Relaxed structures: R-3m KYS2(10-14) on P4mm BaTiO3(110)

2 cells of KYS2(10-14) on 3 of BaTiO3(110), with [1-210] along [001]; the film is strained by +0.3% and −2.3% in the plane and +0.7% along its normal. The learned potential PET-MAD placed the film on the substrate, for up to three pairs of terminations. DFT then relaxed up to 6 Å on each side of the interface, with the rest of the substrate held and the rest of the film rigid, and the same atoms of each slab alone.

The interface (21 Ba, 14 K, 63 O, 28 S, 21 Ti and 14 Y atoms), relaxed in r2SCAN+rVV10:
161
Lattice="4.0379 0 0 0 16.8694 0 0 0 53.76" pbc="T T F"
O 1.973 1.396 7.082
O 1.973 7.019 7.082
O 1.973 12.642 7.082
Ba 4.036 5.618 8.104
Ba 4.036 11.241 8.104
Ba 4.036 16.864 8.104
Ti 2.059 2.592 8.346
O 3.964 2.929 8.265
Ti 2.059 8.215 8.346
O 3.964 8.552 8.265
Ti 2.059 13.838 8.346
O 3.964 14.175 8.265
O 1.956 4.353 9.589
O 1.956 9.976 9.589
O 1.956 15.599 9.589
O 1.985 1.456 9.753
O 1.985 7.079 9.753
O 1.985 12.703 9.753
Ba 0.016 2.79 11.102
Ti 2.103 5.542 11.059
O 3.947 5.612 11.057
Ba 0.016 8.413 11.102
Ti 2.103 11.165 11.059
O 3.947 11.236 11.057
Ba 0.016 14.036 11.102
Ti 2.103 16.788 11.059
O 3.947 16.859 11.057
O 1.974 1.406 12.485
O 1.974 4.217 12.485
O 1.974 7.029 12.485
O 1.974 9.841 12.485
O 1.974 12.652 12.485
O 1.974 15.464 12.485
Ba 0.013 0 13.89
Ti 2.087 2.812 13.89
O 3.953 2.812 13.89
Ba 0.013 5.623 13.89
Ti 2.087 8.435 13.89
O 3.953 8.435 13.89
Ba 0.013 11.246 13.89
Ti 2.087 14.058 13.89
O 3.953 14.058 13.89
O 1.974 1.406 15.296
O 1.974 4.217 15.296
O 1.974 7.029 15.296
O 1.974 9.841 15.296
O 1.974 12.652 15.296
O 1.974 15.464 15.296
Ti 2.087 0 16.702
O 3.953 0 16.702
Ba 0.013 2.812 16.702
Ti 2.087 5.623 16.702
O 3.953 5.623 16.702
Ba 0.013 8.435 16.702
Ti 2.087 11.246 16.702
O 3.953 11.246 16.702
Ba 0.013 14.058 16.702
O 1.974 1.406 18.108
O 1.974 4.217 18.108
O 1.974 7.029 18.108
O 1.974 9.841 18.108
O 1.974 12.652 18.108
O 1.974 15.464 18.108
Ba 0.013 0 19.514
Ti 2.087 2.812 19.514
O 3.953 2.812 19.514
Ba 0.013 5.623 19.514
Ti 2.087 8.435 19.514
O 3.953 8.435 19.514
Ba 0.013 11.246 19.514
Ti 2.087 14.058 19.514
O 3.953 14.058 19.514
O 1.968 1.44 20.896
O 1.973 9.844 20.898
O 1.972 12.666 20.886
O 1.976 15.466 20.937
O 1.968 4.234 20.98
O 1.969 7.053 20.966
O 3.944 0.022 22.314
Ba 0.008 2.819 22.311
Ba 0.017 8.44 22.291
Ti 2.135 11.257 22.277
O 3.94 11.253 22.262
Ba 0.02 14.059 22.308
Ti 2.105 16.811 22.332
Ti 2.078 5.61 22.399
O 3.926 5.635 22.39
O 1.978 12.66 23.618
O 1.982 1.459 23.684
O 1.96 9.903 23.683
O 1.959 15.614 23.782
O 1.936 4.32 23.894
O 1.936 6.962 23.879
O 3.935 8.427 24.971
Ti 2.096 8.63 24.968
Ti 2.074 13.875 24.976
O 3.963 14.142 24.98
Ti 2.081 2.623 25.054
O 3.93 2.919 25.128
Ba 4.009 5.689 25.198
Ba 4.031 16.833 25.316
Ba 4.03 11.259 25.786
O 1.951 1.436 26.421
O 1.97 12.855 26.371
O 1.945 9.56 26.504
S 3.965 7.212 28.223
S 3.97 15.972 28.309
Y 1.954 0.94 28.64
Y 1.948 9.078 28.651
K 1.951 13.511 28.81
S 3.97 2.781 28.941
S 3.969 10.969 28.929
K 1.95 5.025 28.971
S 1.951 0.738 31.435
S 1.95 9.099 31.457
K 3.97 15.241 31.605
Y 3.97 2.568 31.685
K 3.969 6.777 31.679
Y 3.969 10.963 31.669
S 1.95 4.434 31.92
S 1.95 12.834 31.873
S 3.97 2.528 34.437
S 3.97 10.963 34.437
K 1.95 0.166 34.633
Y 1.95 4.383 34.633
K 1.95 8.601 34.633
Y 1.95 12.818 34.633
S 3.968 6.241 34.831
S 3.968 14.676 34.831
S 1.95 4.363 37.395
S 1.95 12.798 37.395
K 3.969 2.002 37.591
Y 3.969 6.219 37.591
K 3.969 10.437 37.591
Y 3.969 14.654 37.591
S 1.949 8.076 37.789
S 1.949 16.511 37.789
S 3.97 6.199 40.353
S 3.97 14.634 40.353
K 1.95 3.837 40.549
Y 1.95 8.055 40.549
K 1.95 12.272 40.549
Y 1.95 16.489 40.549
S 3.968 1.477 40.747
S 3.968 9.912 40.747
S 1.95 8.035 43.324
S 1.95 16.47 43.324
Y 3.968 1.427 43.518
K 3.971 5.706 43.518
Y 3.968 9.862 43.518
K 3.971 14.141 43.518
S 1.949 3.321 43.602
S 1.949 11.756 43.602
Y 1.948 3.426 46.246
Y 1.948 11.861 46.246
S 3.971 1.525 46.269
S 3.971 9.96 46.269
S 3.97 5.144 46.643
S 3.97 13.579 46.643
K 1.954 7.554 46.651
K 1.954 15.989 46.651

The strained slab of R-3m KYS2(10-14) alone (14 K, 28 S and 14 Y atoms), relaxed in r2SCAN+rVV10:
56
Lattice="4.0379 0 0 0 16.8694 0 0 0 32" pbc="T T F"
K 1.952 4.881 6.944
S 3.971 7.3 6.945
K 1.955 13.314 6.939
S 3.97 15.735 6.944
Y 1.951 0.585 7.348
S 3.97 2.476 7.324
Y 1.952 9.02 7.348
S 3.971 10.911 7.324
S 1.951 0.678 9.984
S 1.951 9.113 9.984
Y 3.97 2.57 10.081
K 3.97 6.727 10.081
Y 3.97 11.005 10.081
K 3.969 15.163 10.083
S 1.951 4.395 10.265
S 1.951 12.83 10.265
S 3.97 2.516 12.847
S 3.97 10.951 12.847
K 1.951 0.154 13.043
Y 1.95 4.372 13.043
K 1.951 8.589 13.043
Y 1.95 12.806 13.043
S 3.969 6.229 13.242
S 3.969 14.664 13.242
S 1.951 4.351 15.806
S 1.951 12.786 15.806
K 3.97 1.99 16.001
Y 3.969 6.207 16.001
K 3.97 10.425 16.001
Y 3.969 14.642 16.001
S 1.95 8.065 16.2
S 1.95 16.499 16.2
S 3.97 6.187 18.764
S 3.97 14.622 18.764
K 1.951 3.825 18.959
Y 1.95 8.043 18.959
K 1.951 12.26 18.959
Y 1.95 16.477 18.959
S 3.969 1.465 19.157
S 3.969 9.9 19.157
S 1.951 8.023 21.734
S 1.951 16.458 21.734
Y 3.969 1.415 21.928
K 3.971 5.694 21.928
Y 3.969 9.85 21.928
K 3.971 14.129 21.928
S 1.949 3.31 22.013
S 1.949 11.744 22.013
S 3.971 1.513 24.679
Y 1.949 3.414 24.657
S 3.971 9.948 24.679
Y 1.949 11.849 24.657
S 3.97 5.132 25.053
K 1.955 7.543 25.061
S 3.97 13.567 25.053
K 1.955 15.977 25.061
